Relaxed crystal structures

Ti4N (C2/m), relaxed in r2SCAN:
{"group": "C2/m", "cell": {"a": 10.814, "b": 2.979, "c": 5.129, "beta": 118.73}, "sites": [["Ti", "4i", 0.1313, 0, 0.4578], ["Ti", "4i", 0.6249, 0, 0.9648], ["N", "2a", 0, 0, 0]]}
